Relaxed structures: amorphous Si41B24Al18La17 oxynitride with 17% N

A learned potential made each cell by melting and quenching, and DFT then relaxed it at 0 K.

A cell of the glass, with its volume free (Al7B9La6N10O50Si16), relaxed in r2SCAN+rVV10:
98
Lattice="10.8263 0 0 0 10.8263 0 0 0 10.8263" pbc="T T T"
O 8.986 6.392 0.003
O 4.142 1.038 0.23
O 0.851 7.832 0.39
Si 5.712 1.04 0.476
O 10.604 2.335 0.589
Si 5.148 7.514 0.745
O 6.209 2.584 0.787
Si 7.596 3.524 0.815
O 6.769 7.552 0.806
O 4.863 9.158 0.968
O 6.938 4.993 1.123
Si 7.856 6.413 1.175
La 4.328 4.233 1.635
O 2.083 4.466 1.777
O 4.476 6.487 1.751
O 6.075 0.186 1.862
Si 0.824 8.427 1.879
O 2.401 8.963 1.941
B 5.387 9.855 2.03
O 0.109 9.908 2.101
Al 10.011 2.319 2.21
O 8.372 3.08 2.189
O 10.487 5.038 2.153
O 8.328 6.658 2.675
Si 0.961 4.376 2.925
O 9.344 0.902 3.03
O 0.286 7.49 3.019
Al 9.884 6.315 3.306
O 5.021 9.404 3.298
O 3.297 0.379 3.384
N 0.443 2.845 3.438
Al 3.179 9.469 3.371
Si 10.355 10.529 3.49
O 5.02 2.458 3.71
La 7.407 2.188 4.208
O 1.291 5.225 4.269
O 0.705 0.401 4.421
Si 3.883 1.513 4.359
O 9.653 9.46 4.435
O 2.518 8.44 4.564
O 7.169 10.755 4.676
Si 1.005 1.981 4.791
O 9.877 5.615 4.927
Al 5.653 10.019 4.867
O 2.618 2.281 4.995
B 0.297 5.207 5.295
O 4.703 0.619 5.612
O 5.793 8.525 5.625
Al 8.493 10 5.577
B 2.214 8.662 5.815
O 7.173 3.887 5.897
O 3.619 6.043 5.863
B 6.855 7.784 6.026
O 9.04 0.846 6.136
N 6.575 6.352 6.214
N 0.317 2.182 6.397
O 8.048 8.433 6.355
O 2.641 9.819 6.423
B 7.382 5.132 6.495
N 0.794 4.889 6.597
O 1.51 7.742 6.642
B 10.315 1.013 6.658
Al 2.179 5.998 6.846
Si 4.929 6.218 6.769
Al 4.858 0.764 7.443
Si 0.898 3.461 7.514
O 10.737 10.771 7.471
O 6.546 0.263 7.636
O 8.139 5.103 7.641
O 4.618 7.596 7.66
O 2.55 3.181 7.789
B 2.78 9.838 7.767
N 4.807 5.022 8.012
B 1.092 8.114 8.003
O 4.979 2.341 8.199
La 7.464 2.857 8.159
O 3.661 10.674 8.361
Si 3.939 3.58 8.544
O 10.805 7.652 8.506
O 2.393 6.161 8.641
La 8.512 7.242 8.638
O 2.006 9.023 8.575
B 5.231 7.92 8.873
O 8.665 9.893 8.943
Si 7.014 10.18 8.948
O 9.414 1.481 9.044
N 0.174 3.658 9.032
N 6.405 8.668 8.988
Si 10.052 10.796 8.965
Si 3.876 5.799 9.315
Si 9.97 2.765 9.988
N 4.598 7.205 9.987
O 6.691 0.463 10.134
N 3.714 4.288 10.13
O 0.305 10.583 10.082
N 8.432 3.469 10.233
La 0.642 5.599 10.684
La 2.418 10.286 10.747

A cell of the glass, with its volume free (Al7B9La7N11O50Si16), relaxed in r2SCAN+rVV10:
100
Lattice="11.045 0 0 0 11.045 0 0 0 11.045" pbc="T T T"
O 6.986 1.046 0.301
Al 2.98 3.718 0.318
N 4.159 5.115 0.282
Al 9.572 10.612 0.313
O 0.692 1.532 0.505
O 0.108 10.009 0.687
Si 1.278 0.039 0.907
La 0.389 5.496 1.016
B 4.787 5.121 1.446
Si 4.879 8.461 1.38
N 7.983 5.454 1.63
Si 7.629 1.288 1.739
O 6.231 7.566 1.682
O 5.355 10.037 1.667
O 9.073 0.531 1.752
O 2.159 4.036 1.897
O 7.82 2.826 2.294
O 3.618 8.11 2.26
O 10.254 3.923 2.397
O 1.599 0.029 2.51
Si 6.726 6.281 2.517
Si 8.683 4.186 2.559
N 5.466 5.134 2.598
O 6.557 0.891 2.967
O 0.887 6.586 2.984
B 2.543 3.677 3.16
Si 5.649 10.599 3.195
O 3.545 2.812 3.352
La 0.065 1.386 3.593
La 2.599 9.286 3.936
O 6.596 9.467 3.86
N 7.293 6.83 4.071
O 4.35 10.862 4.088
La 5.546 3.172 4.169
N 8.282 4.599 4.197
N 1.783 4.247 4.306
Si 1.335 5.909 4.341
Si 6.541 8.182 4.809
O 9.682 0.205 4.867
B 7.86 5.825 4.908
O 2.612 6.76 4.972
O 4.977 7.724 5.026
O 1.042 10.611 5.24
B 8.595 3.719 5.254
O 1.7 2.093 5.42
O 4.778 4.998 5.374
B 1.697 3.427 5.495
O 0.098 5.988 5.51
Si 4.149 6.422 5.591
O 10.318 8.621 5.607
Si 10.577 10.218 5.728
O 7.567 2.949 5.848
N 9.791 3.512 6.048
O 7.271 8.596 6.175
O 7.981 5.844 6.286
O 3.1 9.443 6.478
O 4.646 2.405 6.642
Si 10.922 4.695 6.565
O 1.341 4.047 6.729
La 2.86 0.598 6.834
Al 10.442 7.44 6.878
Si 8.634 2.76 7.118
O 3.853 6.724 7.178
Al 2.756 8.075 7.406
O 10.49 10.499 7.383
O 8.654 1.265 7.505
B 5.147 3.203 7.494
O 0.973 7.775 7.644
O 10.302 5.612 7.747
Si 7.586 8.613 7.749
Al 8.496 5.862 8.003
N 8.984 7.693 8.158
O 7.922 10.147 8.238
Si 9.287 0.028 8.302
N 8.249 3.781 8.442
N 5.657 4.029 8.393
O 6.283 8.245 8.601
B 6.917 4.337 8.897
O 4.286 0.309 9.038
O 1.928 1.447 9.042
O 10.407 2.898 9.048
B 1.257 7.872 9.066
O 2.618 7.951 9.196
La 4.823 6.548 9.449
B 9.31 3.527 9.473
N 7.23 5.569 9.642
O 9.707 0.381 9.785
Si 3.18 0.94 10.035
Al 0.766 2.424 10.014
O 0.303 7.878 9.975
Al 9.579 8.024 9.971
La 6.161 10.29 10.16
O 1.467 3.998 10.47
O 9.139 4.013 10.748
O 9.464 6.512 10.826
O 4.813 8.443 10.822
O 8.624 9.229 10.8
O 3.658 2.201 10.907
Si 8.278 5.437 10.993
O 2.608 10.819 11.037

A cell of the glass, with its volume free (Al7B10La7N10O51Si15), relaxed in r2SCAN+rVV10:
100
Lattice="10.9296 0 0 0 10.9296 0 0 0 10.9296" pbc="T T T"
O 2.273 7.578 0.122
O 2.57 2.356 0.366
N 8.817 4.856 0.401
La 0.354 6.093 0.405
La 9.441 1.8 0.491
La 0.91 9.815 0.626
B 5.066 3.853 0.709
O 6.367 4.102 0.854
O 8.648 10.212 1.005
O 6.804 1.023 1.07
O 3.294 10.328 1.148
O 1.546 4.559 1.525
Si 2.591 3.389 1.707
O 4.168 3.865 1.724
O 0.293 1.216 1.777
Si 8.682 4.787 2.047
O 0.053 7.965 1.968
B 3.447 10.817 2.431
Si 8.491 9.799 2.54
Si 6.224 0.802 2.579
O 8.956 3.176 2.572
O 9.803 5.821 2.652
N 4.648 0.375 2.967
O 2.279 2.511 3.008
Si 9.952 7.392 3.039
O 8.507 8.199 3.02
O 7.391 4.882 3.084
Si 1.142 1.357 3.158
O 9.924 10.264 3.227
O 7.18 10.498 3.188
N 2.112 10.816 3.282
O 6.622 2.146 3.491
Si 7.668 3.358 3.645
B 1.738 9.911 4.366
O 0.331 1.591 4.534
O 10.399 7.404 4.622
B 10.083 10.335 4.578
O 2.614 9.116 4.934
O 8.202 3.515 5.14
O 4.181 4.578 5.052
O 0.439 10.136 5.113
O 1.844 6.157 5.213
La 4.261 10.726 5.319
O 6.279 6.524 5.425
O 5.608 8.755 5.398
N 8.94 10.442 5.42
O 10.489 4.915 5.505
B 5.324 7.445 5.543
Si 0.286 6.356 5.62
B 4.577 3.396 5.735
B 7.879 0.15 5.841
O 3.684 2.33 5.769
Si 3.214 5.596 5.888
La 7.945 8.066 6.058
Al 0.571 0.954 6.172
Si 9.067 4.451 6.157
O 4.12 6.99 6.263
O 6.787 0.494 6.406
O 5.65 3.322 6.569
O 8.348 5.821 6.656
O 2.133 0.415 6.903
O 0.921 2.629 6.939
Al 2.629 2.801 7.118
O 0.02 6.988 7.087
N 2.916 4.695 7.288
O 9.161 3.49 7.416
O 10.212 0.846 7.486
O 3.748 9.507 7.515
La 6.252 5.317 7.677
O 1.102 9.173 7.912
Al 10.444 2.548 7.98
Al 4.229 7.908 8.008
O 9.429 9.057 7.963
Si 2.35 10.173 8.022
O 6.048 7.805 8.062
Si 10.804 8.167 8.218
La 6.165 1.778 8.56
O 3.418 2.185 8.604
B 2.723 5.329 8.551
Al 9.544 10.686 8.735
N 3.206 6.606 8.896
O 7.214 3.677 9.324
O 8.065 0.497 9.443
B 0.923 3.74 9.62
N 2.127 4.383 9.599
O 2.575 10.486 9.596
N 10.761 3.059 9.701
O 10.795 7.646 9.71
Si 6.127 7.739 9.808
O 5.464 0.083 10.02
Si 3.184 3.012 9.963
N 6.551 6.138 9.956
O 10.586 0.023 10.1
B 3.249 7.409 10.148
N 4.456 8.281 10.069
O 4.673 3.545 10.315
O 7.061 8.855 10.444
Al 4.073 10.072 10.488
Si 7.303 4.779 10.569
Al 7.13 10.568 10.773

A cell of the glass, with its volume free (Al7B9La6N10O50Si16), relaxed in r2SCAN+rVV10:
98
Lattice="10.8592 0 0 0 10.8592 0 0 0 10.8592" pbc="T T T"
O 1.554 1.333 0.105
B 3.949 9.62 0.148
Al 8.382 3.464 0.258
Si 5.958 5.275 0.49
O 3.171 6.977 0.473
Si 2.401 2.752 0.604
O 6.702 3.83 0.675
O 9.226 4.915 0.794
La 0.842 6.067 0.822
O 7.045 6.461 0.865
O 8.575 1.949 1.065
N 1.263 3.772 1.239
Al 2.552 0.194 1.35
O 9.548 7.377 1.383
Si 8.485 6.169 1.505
O 4.28 10.083 1.523
O 3.371 1.808 1.553
O 4.803 5.289 1.658
O 9.999 10.489 1.655
La 5.997 1.666 1.869
Si 3.774 6.534 1.912
Si 9.38 1.029 2.164
Al 9.787 8.889 2.308
O 4.684 7.725 2.609
Si 0.561 3.387 2.735
O 6.489 9.905 2.654
O 10.541 2.009 2.755
O 2.466 6.171 2.781
Si 5.02 9.284 2.756
O 1.871 10.331 2.771
O 0.51 8.329 2.903
O 8.13 5.833 3.12
N 8.156 0.617 3.299
N 10.6 4.765 3.32
B 1.518 9.168 3.305
B 7.749 10.052 3.29
N 8.485 8.87 3.606
O 1.843 3.026 3.718
Si 9.135 4.773 4.192
O 4.468 9.891 4.156
Al 7.933 7.288 4.324
O 2.201 8.595 4.414
La 1.047 6.369 4.638
Al 8.115 1.564 4.904
N 8.389 3.437 4.883
O 6.365 7.451 5.059
Si 2.249 3.499 5.177
O 3.392 4.653 5.204
Si 3.479 9.229 5.236
O 6.368 1.291 5.315
N 9.19 6.19 5.288
O 0.969 4.336 5.885
B 5.348 7.156 5.88
O 9.084 0.59 6.015
O 4.177 7.946 5.979
N 2.783 10.287 6.317
N 2.349 2.33 6.371
O 5.502 3.395 6.621
O 0.01 9.966 6.594
Si 5.863 1.809 6.749
Al 4.319 4.638 6.681
O 5.331 6.063 6.722
B 9.429 6.572 6.654
B 9.613 10.56 6.827
O 10.775 6.767 7.035
Si 2.971 0.963 7.079
La 7.757 4.17 7.132
Al 0.883 3.203 7.226
Si 1.448 9.938 7.328
O 4.573 1.034 7.432
O 10.023 3.05 7.527
N 8.364 6.632 7.599
O 7.058 1.781 7.82
B 7.365 7.427 7.917
O 1.657 8.444 7.969
O 9.002 10.102 8.014
O 3.445 4.682 8.191
O 6.381 8.181 8.169
N 1.774 0.495 8.278
Si 0.538 7.326 8.466
B 9.696 2.721 8.821
O 1.489 3.464 8.821
B 2.748 3.891 9.078
La 4.021 7.093 9.101
La 6.596 10.572 9.202
O 1.373 6.31 9.349
O 10.162 7.945 9.294
O 8.689 3.444 9.393
O 10.33 1.737 9.491
Si 9.559 9.459 9.47
Si 0.776 0.78 9.631
O 5.484 5.603 9.867
O 0.078 10.211 9.874
O 4.829 9.084 10.169
O 3.297 3.471 10.285
O 8.286 9.557 10.386
O 5.9 0.951 10.835
O 2.665 9.941 10.811

A cell of the glass, with its volume free (Al7B9La7N11O50Si16), relaxed in r2SCAN+rVV10:
100
Lattice="10.8204 0 0 0 10.8204 0 0 0 10.8204" pbc="T T T"
N 9.219 4.304 0.032
O 4.249 5.191 0
B 9.976 5.598 0.176
Al 3.03 7.695 0.261
Si 9.471 8.069 0.316
Si 7.272 1.775 0.386
O 6.742 9.443 0.557
B 9.564 3.156 0.832
O 2.171 3.82 0.788
O 4.707 7.891 0.769
Si 1.03 9.917 0.766
O 8.793 2.028 0.855
Si 3.815 3.884 0.881
N 0.044 8.644 1.224
N 0.07 5.662 1.315
O 8.411 7.524 1.408
O 10.779 3.016 1.478
O 6.405 1.374 1.663
Si 0.927 4.314 1.765
O 2.481 7.058 1.75
O 1.887 10.692 1.931
Al 0.771 7.174 2.055
O 4.354 4.151 2.339
Al 7.975 6.96 2.942
O 7.248 5.317 2.992
La 4.665 6.318 2.979
Si 1.697 0.786 3.245
Si 6.158 1.39 3.238
O 2.371 2.253 3.208
O 1.528 4.611 3.253
O 4.613 0.941 3.431
O 6.723 8.087 3.597
O 0.177 0.929 3.661
O 8.937 3.204 3.738
O 6.396 2.871 3.942
O 0.709 7.533 3.865
N 7.042 0.173 4.035
Si 7.59 4.056 3.981
O 9.296 6.871 4.034
Si 2.201 3.502 4.254
O 2.986 6.906 4.414
O 2.481 0.028 4.514
Si 6.464 9.406 4.473
Al 9.972 2.04 4.562
B 10.233 7.642 4.577
B 1.902 7.668 4.643
Si 4.095 0.178 4.768
O 4.825 9.494 4.779
O 0.855 3.046 5.166
O 3.404 3.886 5.206
O 9.404 0.46 5.404
O 5.61 6.162 5.402
O 7.438 4.67 5.512
Si 7.81 0.335 5.595
O 10.148 8.363 5.692
O 1.903 8.509 5.683
B 6.835 5.927 6.002
O 7.206 9.589 5.98
O 4.47 1.014 6.079
O 9.776 2.798 6.256
B 0.218 3.312 6.425
La 5.329 3.365 6.45
La 0.668 10.313 6.378
N 7.29 1.43 6.748
La 3.726 7.323 6.709
N 7.41 6.571 7.139
O 1.547 6.078 7.271
Al 8.734 2.204 7.59
N 0.732 3.771 7.613
O 3.688 9.395 7.648
B 1.635 4.841 7.815
La 9.969 7.022 7.774
La 5.698 10.782 7.87
N 4.992 5.596 8.154
O 10.79 9.264 8.235
O 8.239 3.676 8.366
O 9.9 1.17 8.463
Si 6.437 6.474 8.513
O 2.162 0.587 8.592
O 5.141 2.271 8.59
O 2.614 4.507 8.816
Al 3.016 9.995 9.147
O 6.062 8.001 9.186
Si 3.787 5.569 9.306
Al 10.106 10.471 9.332
O 3.083 7.03 9.47
La 1.289 2.335 9.563
Si 7.807 4.223 9.816
O 7.166 5.703 9.756
B 5.311 2.698 9.856
O 4.631 10.036 9.971
O 7.336 0.522 10.131
N 9.83 6.729 10.115
N 8.889 9.444 10.237
N 6.608 3.119 10.439
Si 5.534 8.789 10.55
O 0.353 0.228 10.646
O 2.238 9.252 10.609
B 7.708 10.048 10.621
O 4.206 2.615 10.729

A cell of the glass, with its volume free (Al7B9La6N10O50Si16), relaxed in r2SCAN+rVV10:
98
Lattice="10.9245 0 0 0 10.9245 0 0 0 10.9245" pbc="T T T"
N 1.73 8.603 0.15
O 4.359 9.617 0.307
Si 8.621 10.543 0.808
O 4.973 3.745 0.865
La 1.032 0.631 0.964
B 8.845 2.438 1.101
O 5.1 0.851 1.242
Al 4.379 5.361 1.24
O 8.967 1.107 1.509
O 0.509 5.485 1.518
Si 5.157 2.458 1.792
Si 1.708 8.554 1.828
O 9.365 3.411 1.883
O 2.731 4.786 1.963
B 1.697 5.879 2.099
O 8.588 6.169 2.072
O 8.616 9.634 2.197
Al 4.354 10.232 2.229
Al 9.911 5.038 2.306
O 5.097 6.541 2.316
O 0.228 9.137 2.326
N 1.117 2.442 2.418
O 6.654 2.63 2.422
O 2.624 9.854 2.391
N 2.084 7.108 2.606
Si 2.479 3.265 2.862
N 3.948 2.458 2.977
B 8.257 7.092 2.971
B 5.712 7.539 2.991
Si 9.805 9.166 3.205
N 5.109 8.833 3.359
O 7.013 7.308 3.505
O 9.29 7.715 3.747
O 4.754 0.321 3.864
O 7.668 0.915 3.957
Si 7.021 2.421 3.994
O 10.235 4.838 4.021
La 10.394 2.527 4.125
O 2.215 4.064 4.246
B 4.356 1.808 4.311
O 8.174 3.403 4.52
O 10.121 10.156 4.474
Si 5.358 9.929 4.698
La 2.941 7.742 4.833
N 5.581 2.538 4.895
B 7.7 0.23 5.151
O 3.325 1.759 5.295
B 2.872 4.688 5.25
O 6.86 10.079 5.3
O 1.029 0.732 5.499
B 5.36 3.819 5.492
La 8.466 5.526 5.465
O 1.236 8.905 5.629
N 4.167 4.617 5.732
Si 0.32 10.191 5.703
O 1.936 5.58 5.904
O 6.406 4.604 6.016
O 4.375 9.669 5.966
O 8.497 0.71 6.106
Si 2.103 1.72 6.278
O 1.114 3.062 6.339
O 4.282 7.275 6.661
Al 5.256 5.836 6.781
O 6.916 6.991 6.859
Si 1.15 4.601 6.954
O 10.486 5.083 7.038
O 10.658 10.333 7.209
Al 4.587 8.791 7.534
Al 9.155 0.286 7.616
O 2.537 1.381 7.789
O 8.312 5.47 8.263
O 9.344 1.819 8.369
O 1.836 4.623 8.36
Si 7.089 6.563 8.421
O 5.915 9.385 8.53
O 8.591 9.805 8.474
Si 9.892 5.442 8.562
N 5.595 5.795 8.669
O 3.333 8.712 8.775
O 10.556 6.748 9.134
O 4.719 0.821 9.323
Si 3.152 1.163 9.29
La 0.051 8.924 9.259
Si 7.314 9.29 9.318
O 10.158 4.174 9.509
O 7.58 7.667 9.52
B 4.643 5.858 9.63
Si 9.685 2.596 9.705
O 2.326 10.745 9.857
Si 3.045 9.246 10.262
O 0.083 2.085 10.442
O 2.756 2.227 10.42
La 1.656 4.2 10.521
N 3.736 5.911 10.568
Al 5.51 10.916 10.63
O 8.411 2.645 10.728
N 7.23 10.263 10.754
O 9.985 10.214 10.908
